Relaxed surfaces of Cu3Sb (I-43d)

Miller indices refer to the conventional cell with roughly a = 10.0 Å. A slab's termination, or an adsorbate's site, needn't be the most stable one. Unless it was free, the lattice is the bulk crystal's, which may come from another functional.

A (110) slab (48 Cu and 16 Sb atoms), relaxed in r2SCAN with the first 24 atoms held:
64
Lattice="8.644 0 0 -2.8813 8.1497 0 0 0 27.91" pbc="T T F"
Cu 1.891 0.964 11.589
Cu 5.627 5.523 11.656
Sb 1.256 7.889 11.739
Sb -0.888 4.075 12.191
Sb 3.434 4.075 12.191
Sb 5.579 7.889 12.642
Cu 1.305 5.523 12.725
Cu 6.213 0.964 12.792
Cu 1.305 2.888 13.178
Cu 3.728 1.796 13.326
Cu 3.728 6.198 13.596
Cu 5.627 3.813 13.712
Cu 1.719 0.464 14.198
Cu 1.719 7.618 14.314
Cu 6.213 6.151 14.584
Cu -0.594 4.231 14.732
Cu 7.482 0.067 15.118
Cu 1.891 5.109 15.185
Sb 5.579 1.777 15.268
Sb 1.256 2.558 15.719
Sb -0.184 6.633 15.719
Sb 4.138 5.852 16.171
Cu 3.332 1.034 16.254
Cu 6.041 4.142 16.321
Cu 3.846 4.329 7.664
Sb -0.289 6.129 7.92
Sb 5.74 2.763 7.996
Sb 4.24 6.828 8.029
Sb 1.265 1.852 8.426
Cu 1.609 4.446 8.599
Cu 7.516 1.073 8.741
Cu 6.153 5.254 9.092
Cu -0.682 3.611 9.206
Cu 1.926 6.715 9.298
Cu 2.88 0.118 9.424
Cu 3.457 2.613 9.584
Cu 5.295 0.972 9.803
Cu 3.764 5.066 9.929
Cu -2.353 7.584 9.893
Cu -0.306 5.942 10.547
Cu 5.751 3.205 10.709
Cu 3.918 7.458 10.69
Cu 1.325 3.384 10.752
Cu 8.016 1.747 11.034
Cu 7.619 2.027 16.876
Cu 5.725 0.067 17.22
Cu 1.105 0.378 17.201
Cu -0.132 4.415 17.158
Cu 2.823 3.729 17.363
Cu 5.054 2.347 18.017
Cu 0.64 7.275 17.981
Cu 4.915 7.354 18.107
Cu -1.57 6.168 18.326
Cu 4.914 4.792 18.486
Cu 2.808 6.092 18.612
Cu 0.751 2.598 18.704
Cu 2.902 1.44 18.818
Cu 7.15 1.332 19.169
Cu 0.774 5.036 19.311
Sb 7.087 3.848 19.484
Sb 0.692 0.22 19.914
Sb 5.024 0.161 19.881
Sb 2.993 3.808 19.99
Cu -0.082 7.106 20.246

A (110) slab (72 Cu and 24 Sb atoms), relaxed in r2SCAN with the first 24 atoms held:
96
Lattice="8.644 0 0 -2.8813 8.1497 0 0 0 34.9678" pbc="T T F"
Cu 7.482 0.067 15.118
Cu 1.891 5.109 15.185
Sb 5.579 1.777 15.268
Sb 1.256 2.558 15.719
Sb -0.184 6.633 15.719
Sb 4.138 5.852 16.171
Cu 3.332 1.034 16.254
Cu 6.041 4.142 16.321
Cu 0.847 0.156 16.707
Cu 7.654 2.076 16.855
Cu 3.16 3.544 17.125
Cu 0.279 4.539 17.241
Cu 4.187 7.888 17.727
Cu 5.169 2.123 17.843
Cu 2.288 5.871 18.113
Cu -0.135 6.963 18.261
Cu 4.772 5.039 18.647
Cu 2.746 1.449 18.714
Sb 7.019 3.814 18.797
Sb 0.553 0 19.248
Sb 4.875 0 19.248
Sb 2.697 3.814 19.699
Cu 7.068 1.449 19.783
Cu 0.45 5.039 19.85
Cu 3.758 4.307 7.747
Sb -0.391 6.152 7.915
Sb 5.607 2.692 8.029
Sb 4.137 6.809 8.052
Sb 1.168 1.866 8.508
Cu 1.503 4.469 8.606
Cu 7.412 1.048 8.778
Cu 6.049 5.261 9.066
Cu -0.801 3.603 9.182
Cu 1.857 6.723 9.344
Cu 2.829 0.113 9.421
Cu 3.348 2.611 9.699
Cu -2.409 7.583 9.874
Cu 5.236 0.986 9.984
Cu 3.656 5.066 10.009
Cu -0.367 5.847 10.519
Cu 5.643 3.298 10.656
Cu 3.88 7.429 10.743
Cu 1.171 3.569 10.809
Cu 7.89 1.795 11.047
Cu 1.867 1.221 11.459
Cu 5.517 5.622 11.672
Sb 1.072 7.799 11.766
Sb -1.075 4.072 12.238
Sb 3.377 3.961 12.254
Sb 5.671 7.984 12.609
Cu 6.135 0.784 12.736
Cu 1.224 5.432 12.769
Cu 1.131 2.846 13.218
Cu 3.693 1.716 13.415
Cu 3.697 6.226 13.534
Cu 5.465 3.928 13.847
Cu 1.72 0.449 14.258
Cu 1.725 7.598 14.328
Cu 6.205 6.216 14.548
Cu -0.624 4.227 14.758
Cu 4.193 6.932 20.209
Cu -1.971 5.885 20.42
Cu 0.826 2.122 20.64
Cu -0.15 7.883 20.709
Cu 4.763 4.424 21.121
Cu -1.125 3.523 21.434
Cu 3.268 2.017 21.552
Cu 2.306 8.128 21.75
Cu 7.595 0.927 22.199
Cu 1.576 4.008 22.232
Sb -0.126 5.97 22.359
Sb 5.49 2.467 22.714
Sb 4.197 6.456 22.73
Sb 1.233 1.573 23.202
Cu 6.343 5.038 23.295
Cu 3.41 0.13 23.509
Cu 1.944 5.999 23.921
Cu 5.856 0.256 24.158
Cu -0.052 4.097 24.225
Cu 4.11 4.382 24.312
Cu 5.635 7.716 24.449
Cu 6.439 3.098 24.959
Cu 2.066 3.228 24.984
Cu -0.692 6.369 25.094
Cu 4.227 1.989 25.269
Cu 2.045 0.667 25.547
Cu -0.043 1.954 25.623
Cu 3.664 6.558 25.786
Cu 5.825 5.419 25.902
Cu 1.399 5.3 26.19
Cu 6.594 0.869 26.362
Sb 1.37 7.835 26.46
Sb -0.722 4.133 26.916
Sb 3.55 4.146 26.939
Sb -2.714 7.794 27.053
Cu 5.689 2.941 27.221

A (100) slab (72 Cu and 24 Sb atoms), relaxed in r2SCAN with the first 40 atoms held:
96
Lattice="9.9813 0 0 0 9.9813 0 0 0 28.7062" pbc="T T F"
Sb 9.662 5.31 11.539
Sb 0.319 9.662 11.539
Cu 8.858 1.879 11.585
Cu 1.123 3.112 11.585
Cu 6.114 1.879 12.131
Cu 3.867 3.112 12.131
Sb 5.31 5.31 12.177
Sb 4.672 9.662 12.177
Cu 3.619 7.213 12.474
Cu 6.362 7.759 12.474
Cu 1.879 5.264 12.981
Cu 8.102 9.708 12.981
Cu 7.759 5.607 13.23
Cu 2.222 9.365 13.23
Cu 0.273 1.123 13.737
Cu 9.708 3.867 13.737
Sb 7.805 2.176 14.034
Sb 2.176 2.814 14.034
Cu 4.374 1.372 14.08
Cu 5.607 3.619 14.08
Cu 5.607 6.362 14.626
Cu 4.374 8.609 14.626
Sb 2.176 7.167 14.672
Sb 7.805 7.805 14.672
Cu 9.708 6.114 14.969
Cu 0.273 8.858 14.969
Cu 2.222 0.616 15.477
Cu 7.759 4.374 15.477
Cu 8.102 0.273 15.725
Cu 1.879 4.718 15.725
Cu 6.362 2.222 16.232
Cu 3.619 2.768 16.232
Sb 4.672 0.319 16.529
Sb 5.31 4.672 16.529
Cu 3.867 6.87 16.576
Cu 6.114 8.102 16.576
Cu 1.123 6.87 17.121
Cu 8.858 8.102 17.121
Sb 0.319 0.319 17.167
Sb 9.662 4.672 17.167
Sb 0.507 0.333 6.874
Sb 9.474 4.658 6.874
Cu 0.919 6.743 7.31
Cu 9.062 8.229 7.31
Cu 8.815 2.225 7.681
Cu 1.166 2.766 7.681
Cu 2.653 0.454 8.559
Cu 7.328 4.537 8.559
Sb 2.968 7.165 8.676
Sb 7.013 7.807 8.676
Cu 8.603 0.045 8.899
Cu 1.378 4.945 8.899
Cu 9.189 6.246 9.031
Cu 0.792 8.726 9.031
Cu 5.222 6.104 9.333
Cu 4.76 8.868 9.333
Sb 7.107 2.069 9.568
Sb 2.874 2.921 9.568
Cu 0.599 1.387 9.682
Cu 9.383 3.604 9.682
Cu 4.659 1.214 10.08
Cu 5.323 3.776 10.08
Cu 7.255 5.866 10.649
Cu 2.726 9.106 10.649
Cu 3.156 5.353 10.695
Cu 6.826 9.619 10.695
Cu 1.354 7.069 10.878
Cu 8.627 7.903 10.878
Cu 8.627 2.078 17.828
Cu 1.354 2.913 17.828
Cu 6.826 0.363 18.011
Cu 3.156 4.628 18.011
Cu 2.726 0.875 18.057
Cu 7.255 4.115 18.057
Cu 5.323 6.205 18.626
Cu 4.659 8.767 18.626
Cu 9.383 6.377 19.024
Cu 0.599 8.594 19.024
Sb 2.874 7.06 19.138
Sb 7.107 7.912 19.138
Cu 4.76 1.114 19.373
Cu 5.222 3.877 19.373
Cu 0.792 1.256 19.676
Cu 9.189 3.735 19.676
Cu 1.378 5.036 19.807
Cu 8.603 9.936 19.807
Sb 7.013 2.174 20.031
Sb 2.968 2.816 20.031
Cu 7.328 5.444 20.147
Cu 2.653 9.527 20.147
Cu 1.166 7.215 21.026
Cu 8.815 7.757 21.026
Cu 9.062 1.752 21.396
Cu 0.919 3.238 21.396
Sb 9.474 5.324 21.833
Sb 0.507 9.648 21.833
